Relaxed structures from a DFT study of a regular Si-O bond near the interface of amorphous SiO2 on amorphous InGaZnO4

They can include metastable forms and reference structures, such as a clean host or a free molecule. Learned potentials proposed many of the starting structures, and made any amorphous part.

A reaction's end (Ga20H2In20O150SSi35Zn20), relaxed in HSE06:
248
Lattice="11 0 0 0 11 0 0 0 26.3236" pbc="T T T"
O 6.895 4.535 0.034
Si 9.324 10.075 0.066
O 4.739 10.282 0.08
O 7.632 9.949 0.152
O 9.757 0.54 0.418
O 6.721 1.871 0.403
O 1.595 7.454 0.519
Zn 8.842 2.136 0.607
O 4.67 3.747 0.608
Zn 0.469 5.79 0.593
Ga 6.28 0.13 0.71
O 2.186 2.452 0.752
O 2.094 10.388 0.814
In 5.426 5.789 0.948
O 9.568 6.02 1.033
O 6.698 7.434 1.107
O 10.026 9.028 1.115
In 8.669 7.6 1.875
Ga 0.976 8.74 1.875
Zn 3.023 3.854 1.983
In 1.909 0.979 2.209
O 9.068 3.216 2.184
O 1.082 4.716 2.187
O 6.075 10.777 2.477
O 4.337 5.409 2.687
Zn 4.635 9.386 2.705
O 2.745 8.463 2.83
Ga 10.709 3.604 2.86
O 0.004 7.502 3.066
O 0.762 10.25 3.123
O 6.014 2.832 3.188
O 0.458 2.004 3.313
O 3.524 10.933 3.327
O 3.15 2.526 3.447
Zn 7.876 2.492 3.478
O 8.194 8.557 3.64
Ga 5.572 4.501 3.797
Zn 3.688 6.996 3.753
O 7.032 5.611 3.912
Zn 0.829 5.914 3.871
Zn 7.429 10.301 3.853
In 5.047 1.198 4.005
Ga 2.26 9.84 4.149
O 8.573 0.837 4.242
O 5.165 8.219 4.249
O 10.38 4.538 4.481
In 10.657 0.619 4.651
Zn 6.862 7.402 4.836
In 9.984 8.171 4.758
O 2.433 6.141 4.931
Ga 2.581 2.205 5.174
O 6.176 10.89 5.26
O 1.766 0.559 5.383
In 8.431 4.954 5.36
O 4.778 4.581 5.451
O 7.32 3.174 5.581
O 2.668 9.011 5.699
O 10.579 9.839 5.708
O 8.616 6.966 5.811
O 4.279 1.884 5.9
Zn 5.07 9.318 5.962
O 0.21 7.023 6.093
In 7.949 1.263 6.349
O 10.127 1.884 6.283
O 1.889 3.563 6.256
Zn 10.895 3.675 6.303
Ga 3.17 4.984 6.28
Ga 1.912 7.531 6.503
Ga 5.662 3.528 6.733
O 6.25 7.955 6.936
In 2.038 10.495 7.233
O 9.471 4.794 7.262
O 3.019 6.39 7.436
O 8.206 10.521 7.432
Ga 10.033 6.634 7.495
Ga 4.531 0.981 7.641
O 6.155 1.846 7.598
Zn 10.073 9.833 7.585
O 4.271 10.161 7.557
O 6.609 4.921 7.655
O 4.016 3.904 7.886
Ga 7.548 8.858 7.854
O 2.773 1.273 8.17
O 9.236 8.136 8.245
O 1.604 8.633 8.161
Zn 10.392 1.674 8.299
O 0.353 0.007 8.394
O 8.508 2.233 8.431
Ga 2.414 3.033 8.438
Zn 5.704 6.639 8.365
Ga 7.987 4.037 8.566
O 0.582 3.265 8.735
O 0.38 6.164 8.769
Ga 6.835 1.494 9.396
In 2.302 6.981 9.382
O 4.365 7.657 9.479
Ga 10.788 4.683 9.648
O 6.865 9.139 9.557
O 5.06 0.723 9.671
In 4.772 9.632 9.705
Zn 4.848 4.108 9.812
O 6.645 3.32 9.901
O 8.954 4.92 9.884
Zn 0.953 9.66 9.946
O 3.146 3.038 10.228
O 6.293 6.138 10.402
O 3.496 5.577 10.544
O 2.875 10.151 10.733
O 10.321 10.399 10.732
O 7.701 0.747 10.845
In 8.391 9.688 10.822
In 3.178 1.147 10.986
O 1.401 8.021 11.064
Ga 7.941 5.863 11.171
O 0.534 4.994 11.312
Ga 4.783 6.745 11.294
O 9.785 2.59 11.372
Zn 2.369 4.294 11.486
O 9.006 7.28 11.62
Ga 10.601 0.966 11.715
In 7.752 2.721 11.771
O 1.298 1.633 11.94
O 4.752 8.497 12.034
O 5.729 2.563 12.323
In 0.155 6.914 12.321
Zn 10.566 3.877 12.622
O 7.629 4.681 12.554
In 2.707 8.945 12.696
O 7.568 9.475 12.709
O 4.583 5.731 13.046
O 3.617 1.201 13.057
O 9.927 0.09 13.236
O 2.216 6.892 13.343
O 2.453 4.207 13.412
O 5.937 0.165 13.547
Zn 7.911 0.238 13.498
Si 5.142 1.587 13.508
Zn 8.517 7.911 13.471
Ga 5.778 9.223 13.474
O 10.396 8.427 13.591
O 10.29 5.531 13.684
O 1.352 10.166 13.706
O 8.224 2.086 13.932
In 5.99 4.266 13.883
Si 3.13 5.647 13.86
In 1.909 2.119 13.964
Si 10.791 9.934 14.011
O 10.842 2.688 14.128
O 6.722 7.829 14.386
O 4.139 9.284 14.49
O 5.178 2.568 14.762
Si 9.435 2.539 14.93
Si 9.742 5.423 15.201
O 8.994 4.016 15.438
O 3.422 5.633 15.442
O 8.695 6.662 15.434
O 6.367 5.384 15.487
O 10.189 10.086 15.517
Si 7.045 6.791 15.609
H 1.607 8.971 15.573
O 2.146 2.205 15.934
Si 4.162 9.853 16.024
O 9.676 1.567 16.193
O 10.965 5.499 16.23
O 5.479 10.755 16.197
H 0.127 7.983 16.305
O 2.874 10.746 16.36
Si 9.498 0.021 16.628
S 1.382 8.24 16.667
O 7.911 10.768 16.695
Si 3.599 5.189 16.989
O 6.672 7.467 17.021
Si 2.536 1.172 17.075
O 4.503 3.873 17.087
O 4.315 8.679 17.112
Si 6.507 0.277 17.311
O 6.379 1.884 17.435
O 2.129 4.944 17.641
Si 0.558 5.295 17.702
Si 5.28 7.607 17.835
Si 5.027 2.635 17.944
O 4.404 6.268 17.887
O 3.833 1.554 17.974
O 1.334 1.049 18.143
O 10.126 10.66 18.055
O 10.705 4.169 18.483
O 0.32 6.675 18.526
O 6.246 10.643 18.779
Si 0.065 0.583 18.986
O 5.75 8.116 19.306
O 10.107 1.811 19.43
O 5.382 3.127 19.447
O 2.449 7.872 19.714
Si 10.408 3.333 19.824
Si 0.992 7.175 19.89
Si 5.717 9.63 19.91
O 4.156 9.834 20.31
O 0.547 10.811 20.299
O 3.139 4.049 20.478
O 0.038 8.249 20.624
Si 4.717 3.845 20.703
O 9.17 3.952 20.686
O 0.72 3.305 20.765
O 1.182 5.872 20.807
O 5.332 5.327 20.911
Si 3.234 8.653 20.904
Si 1.762 4.433 21.199
Si 0.591 9.601 21.338
O 6.55 9.82 21.272
O 4.055 7.563 21.773
O 2.109 9.34 21.837
O 4.957 2.98 22.043
Si 5.045 6.349 22.121
Si 8.835 3.907 22.265
O 6.479 6.952 22.494
O 7.538 2.998 22.553
O 10.724 9.94 22.631
O 1.961 4.526 22.789
O 8.902 8.037 22.824
Si 6.655 10.355 22.806
O 8.568 5.392 22.902
O 6.011 0.828 22.965
Si 6.1 2.424 23.029
O 10.157 3.388 23.033
O 8.239 10.578 23.085
Si 7.902 6.841 23.201
O 4.4 5.49 23.364
Si 9.385 9.495 23.369
Si 2.964 4.979 23.948
O 6.019 9.345 23.871
O 5.788 2.919 24.541
Si 10.576 3.436 24.596
O 2.398 6.287 24.737
O 7.665 6.869 24.817
O 0.747 2.357 24.857
O 3.02 3.646 24.875
O 9.695 9.449 24.944
O 2.967 0.872 25.133
O 2.85 9.041 25.081
O 10.895 4.93 25.181
O 9.147 3.173 25.352
Si 2.254 2.324 25.46
In 6.23 8.397 25.619
In 8.723 5.245 25.695
Si 2.787 7.531 25.705
Si 3.15 10.43 25.904
Si 5.96 3.205 26.118
O 4.342 7.243 26.179

A reaction's end (Ga20H2In20O150SSi35Zn20), relaxed in HSE06:
248
Lattice="11 0 0 0 11 0 0 0 26.3236" pbc="T T T"
O 6.894 4.543 0.026
O 4.768 10.299 0.032
Si 9.322 10.074 0.068
O 7.632 9.96 0.162
O 9.765 0.547 0.366
O 6.731 1.888 0.436
O 1.586 7.48 0.516
Zn 8.853 2.137 0.623
O 4.668 3.762 0.598
Zn 0.463 5.806 0.59
Ga 6.286 0.146 0.716
O 2.201 2.478 0.743
O 2.132 10.422 0.812
In 5.427 5.801 0.942
O 9.559 6.049 1.005
O 6.694 7.448 1.115
O 10.023 9.053 1.141
In 8.663 7.612 1.881
Ga 0.967 8.746 1.89
Zn 3.022 3.877 1.983
In 1.922 1.002 2.204
O 9.07 3.224 2.192
O 1.079 4.736 2.188
O 6.062 10.787 2.477
O 4.333 5.426 2.684
Zn 4.628 9.403 2.72
O 2.733 8.481 2.836
Ga 10.708 3.623 2.864
O 10.994 7.51 3.071
O 0.766 10.273 3.117
O 6.005 2.857 3.188
O 0.466 2.023 3.313
O 3.523 10.951 3.338
O 3.155 2.54 3.439
Zn 7.869 2.518 3.489
O 8.192 8.575 3.646
Ga 5.562 4.524 3.803
Zn 3.689 7.016 3.75
O 7.02 5.635 3.925
Zn 0.827 5.928 3.882
Zn 7.422 10.319 3.85
In 5.04 1.224 4.009
O 8.577 0.847 4.231
Ga 2.255 9.863 4.156
O 5.16 8.24 4.253
O 10.366 4.563 4.476
In 10.658 0.635 4.646
Zn 6.859 7.431 4.843
In 9.981 8.185 4.765
O 2.432 6.178 4.935
Ga 2.568 2.236 5.167
O 6.171 10.918 5.257
O 1.766 0.584 5.393
In 8.418 4.976 5.371
O 4.761 4.597 5.46
O 7.323 3.179 5.558
O 2.691 9.041 5.703
O 10.614 9.85 5.701
O 8.616 6.988 5.82
O 4.265 1.917 5.91
Zn 5.051 9.358 5.965
O 0.216 7.047 6.102
O 1.87 3.607 6.199
In 7.95 1.278 6.337
O 10.128 1.896 6.282
Zn 10.896 3.689 6.29
Ga 3.147 4.996 6.282
Ga 1.925 7.558 6.5
Ga 5.655 3.538 6.724
O 6.255 7.998 6.915
In 2.038 10.53 7.243
O 9.485 4.814 7.253
O 3.026 6.404 7.439
O 8.234 10.53 7.392
Ga 10.046 6.652 7.504
O 6.15 1.863 7.585
O 6.635 4.928 7.594
Zn 10.088 9.833 7.571
O 4.259 10.22 7.566
Ga 4.499 1.042 7.66
Ga 7.553 8.889 7.847
O 4.003 3.902 7.927
O 2.748 1.319 8.221
O 1.617 8.66 8.15
Zn 10.387 1.692 8.298
Zn 5.747 6.659 8.309
O 9.235 8.152 8.255
O 0.341 0.018 8.414
O 8.503 2.257 8.422
Ga 8.005 4.067 8.539
Ga 2.423 3.071 8.569
O 0.585 3.28 8.731
O 0.399 6.191 8.781
Ga 6.812 1.543 9.377
In 2.333 7.018 9.377
O 4.385 7.724 9.438
O 6.854 9.226 9.534
O 5.032 0.807 9.685
Ga 10.829 4.694 9.653
In 4.758 9.71 9.714
O 6.644 3.372 9.889
Zn 4.829 4.112 9.853
O 8.995 4.922 9.862
Zn 0.95 9.724 9.947
O 6.408 6.243 10.242
O 3.087 3.147 10.373
O 3.603 5.633 10.558
O 2.866 10.213 10.746
O 7.683 0.781 10.81
In 8.367 9.748 10.812
O 10.311 10.414 10.792
In 3.148 1.215 11.048
O 1.375 8.071 11.02
Ga 7.962 5.857 11.125
Ga 4.915 6.854 11.175
O 0.558 5.043 11.317
O 9.823 2.59 11.387
O 8.979 7.306 11.614
In 7.785 2.718 11.73
Zn 2.477 4.596 11.729
Ga 10.599 0.965 11.785
O 1.284 1.628 12.027
O 4.793 8.595 11.979
In 0.053 6.974 12.184
O 5.759 2.612 12.331
O 7.779 4.667 12.518
Zn 10.604 3.908 12.626
In 2.713 8.924 12.668
O 7.561 9.502 12.712
O 5.161 5.889 12.846
O 2.429 6.781 13.026
O 3.619 1.339 13.106
O 9.933 0.103 13.331
Si 5.164 1.648 13.527
Zn 8.495 7.94 13.473
Ga 5.758 9.291 13.469
O 5.912 0.198 13.56
Zn 7.902 0.218 13.567
H 5.176 6.528 13.566
O 10.385 8.451 13.582
O 2.14 4.357 13.666
O 10.362 5.587 13.707
O 1.377 10.158 13.664
O 8.187 2.072 13.885
In 6.164 4.246 13.9
In 1.859 2.147 14.025
Si 10.841 9.938 14.043
O 10.797 2.72 14.158
Si 2.438 5.846 14.369
O 6.694 7.891 14.432
O 4.109 9.229 14.462
O 5.292 2.6 14.794
Si 9.372 2.539 14.9
H 0.476 7.628 15.122
Si 9.696 5.402 15.171
O 8.852 4.028 15.309
O 3.644 5.495 15.421
O 8.703 6.689 15.393
O 6.368 5.441 15.484
Si 7.065 6.835 15.631
O 10.359 10.072 15.601
S 1.649 7.354 15.702
O 2.155 2.01 15.975
Si 4.074 9.68 16.039
O 9.598 1.561 16.165
O 5.385 10.612 16.217
O 10.822 5.281 16.289
O 2.764 10.498 16.483
O 7.891 10.687 16.491
Si 9.482 0.001 16.591
Si 3.684 5.061 17.001
Si 2.5 0.977 17.129
O 4.497 3.702 17.136
O 6.729 7.447 17.079
O 4.3 8.466 17.071
Si 6.506 0.13 17.236
O 6.356 1.726 17.432
O 2.155 4.894 17.551
Si 0.59 5.304 17.687
O 4.505 6.104 17.929
Si 5.31 7.491 17.865
O 3.815 1.37 18.006
Si 5.01 2.456 17.984
O 9.977 10.7 18.085
O 1.287 0.918 18.194
O 0.425 6.759 18.388
O 10.774 4.253 18.6
O 6.384 10.463 18.706
Si 10.966 0.574 19.019
O 5.737 8.017 19.341
O 10.09 1.868 19.422
O 5.381 2.964 19.481
O 2.508 7.936 19.615
Si 1.076 7.185 19.785
Si 10.412 3.367 19.88
Si 5.797 9.552 19.892
O 4.246 9.839 20.279
O 0.365 10.792 20.354
O 3.133 3.889 20.465
O 1.313 5.839 20.626
O 0.109 8.192 20.595
Si 4.713 3.741 20.707
O 9.159 3.977 20.727
Si 3.283 8.672 20.84
O 0.696 3.297 20.851
O 5.278 5.25 20.88
Si 1.792 4.412 21.168
O 6.63 9.782 21.244
Si 0.6 9.555 21.334
O 4.053 7.54 21.71
O 2.156 9.389 21.745
O 4.96 2.932 22.079
Si 5.037 6.316 22.066
Si 8.83 3.894 22.305
O 6.492 6.9 22.396
O 7.542 2.97 22.57
O 1.976 4.625 22.746
O 10.802 9.789 22.694
O 8.897 7.989 22.826
Si 6.723 10.319 22.781
O 6.062 0.782 22.961
O 8.547 5.359 22.984
O 8.311 10.548 23.05
Si 6.114 2.379 23.051
O 10.155 3.373 23.058
Si 7.863 6.822 23.2
O 4.417 5.508 23.354
Si 9.414 9.43 23.383
O 6.093 9.291 23.828
Si 2.972 5.016 23.932
O 5.794 2.87 24.561
Si 10.581 3.44 24.617
O 2.411 6.315 24.737
O 3.014 3.669 24.84
O 7.591 6.867 24.807
O 0.754 2.363 24.866
O 9.671 9.39 24.966
O 2.986 0.899 25.119
O 2.854 9.064 25.075
O 10.905 4.94 25.18
O 9.154 3.187 25.378
Si 2.267 2.347 25.451
In 6.217 8.42 25.629
In 8.715 5.263 25.67
Si 2.785 7.558 25.71
Si 3.168 10.457 25.89
Si 5.966 3.209 26.129
O 4.336 7.271 26.196
